Relaxed structures: GaAs/In0.125Al0.25Ga0.625As0.3125P0.6875 on GaAs(001)

Each layer is strained to the substrate's lattice, and an alloy is one quasirandom cell.

Bulk In0.125Al0.25Ga0.625As0.3125P0.6875, strained in its (001) plane (4 Al, 5 As, 10 Ga, 2 In and 11 P atoms), relaxed in r2SCAN+rVV10:
32
Lattice="7.9917 0 0 0 7.9917 0 0 0 10.9608" pbc="T T T"
Ga 4.011 4.02 0.706
Ga 7.977 4.01 0.692
Ga 0.027 7.975 0.653
Ga 3.966 7.968 0.668
P 1.991 4.003 2.019
P 6.001 4.019 2.037
P 2.001 7.987 1.998
As 5.988 7.976 2.025
Ga 2.01 1.986 3.329
Al 5.977 2.039 3.357
Ga 1.973 6.009 3.357
Ga 6.023 5.961 3.383
As 7.99 1.922 4.713
P 7.982 6.066 4.685
As 3.994 2.02 4.796
As 4.01 5.975 4.767
Ga 7.933 7.93 6.132
Al 4.01 4.017 6.237
In 7.978 4.05 6.192
Ga 4.056 7.974 6.171
As 1.989 7.891 7.484
P 2.085 4.103 7.573
P 6.003 7.981 7.572
P 5.906 3.995 7.667
In 2.006 2.023 8.967
Al 5.984 1.978 8.951
Ga 2.013 5.97 8.979
Al 5.98 6.005 8.951
P 0.002 5.982 10.276
P 3.995 5.997 10.299
P 4.09 1.996 10.382
P 7.898 2.006 10.355

A superlattice of the two layers (5 Al, 33 As, 41 Ga, 2 In and 15 P atoms), relaxed in r2SCAN:
96
Lattice="7.9917 0 0 0 7.9917 0 0 0 33.3942" pbc="T T T"
Ga 0.019 4.029 0.7
Ga 3.978 3.994 0.726
Ga 0.009 7.944 0.676
Ga 3.991 7.989 0.71
As 1.992 4.001 2.141
As 6.002 4.002 2.109
As 1.991 7.984 2.118
As 6.004 7.983 2.104
Ga 1.989 1.992 3.533
Ga 6.005 1.996 3.519
Ga 1.998 5.998 3.545
Ga 5.995 5.994 3.532
As 4 1.995 4.934
As 4 5.995 4.95
As 7.99 1.996 4.952
As 7.99 5.995 4.953
Ga 3.998 0.003 6.36
Ga 7.991 0 6.367
Ga 0 3.995 6.365
Ga 3.998 3.992 6.357
As 2 0.001 7.775
As 5.993 0.001 7.776
As 2.001 3.994 7.776
As 5.993 3.994 7.776
Ga 1.999 1.997 9.191
Ga 5.993 1.996 9.189
Ga 2 5.994 9.189
Ga 5.993 5.995 9.186
As 3.998 1.996 10.604
As 7.99 1.996 10.601
As 3.998 5.996 10.602
As 7.99 5.996 10.6
Ga 3.997 0 12.02
Ga 7.991 0.001 12.019
Ga 4 3.997 12.011
Ga 7.987 3.996 12.008
As 1.998 0.001 13.433
As 5.994 0.002 13.44
As 1.996 3.996 13.408
As 5.995 3.997 13.432
Ga 1.999 2.012 14.832
Ga 1.994 5.982 14.829
Ga 5.992 2.003 14.856
Ga 5.996 5.992 14.852
As 3.981 5.979 16.246
As 0.013 2.011 16.254
As 3.981 2.018 16.26
As 0.012 5.986 16.259
Ga 3.942 7.986 17.63
Ga 0.049 0.005 17.65
Ga 0.009 3.996 17.691
Ga 3.984 4.007 17.7
P 2.009 0.001 19.008
As 5.979 0.009 18.983
P 1.991 4.006 19.043
P 5.998 4.002 19.005
Ga 2.014 1.988 20.345
Al 5.972 2.041 20.35
Ga 6.019 5.967 20.344
Ga 1.974 6.016 20.364
As 7.983 1.923 21.712
P 7.97 6.071 21.672
As 4 2.024 21.802
As 4.02 5.978 21.758
Ga 7.927 7.93 23.129
Al 4.013 4.023 23.236
In 7.972 4.054 23.189
Ga 4.061 7.974 23.168
As 1.99 7.891 24.477
P 2.086 4.106 24.571
P 6.001 7.982 24.572
P 5.902 3.997 24.67
Al 5.977 6.008 25.949
In 2.009 2.021 25.966
Al 5.98 1.977 25.952
Ga 2.015 5.972 25.979
P 7.893 2.004 27.35
P 3.998 6.003 27.304
P 7.99 5.984 27.266
P 4.094 1.987 27.394
Ga 7.971 4.013 28.64
Ga 0.022 7.971 28.608
Ga 4.018 4.022 28.664
Ga 3.971 7.963 28.658
P 1.987 4.003 29.95
P 6.006 4.024 30.003
P 1.98 7.979 29.966
As 6.01 7.961 30.018
Ga 1.992 2.001 31.264
Al 6.001 2.046 31.318
Ga 1.946 5.985 31.308
Ga 6.048 5.943 31.393
As 0.014 2.006 32.707
As 3.984 2.004 32.696
P 0.022 5.973 32.723
As 3.976 5.983 32.709
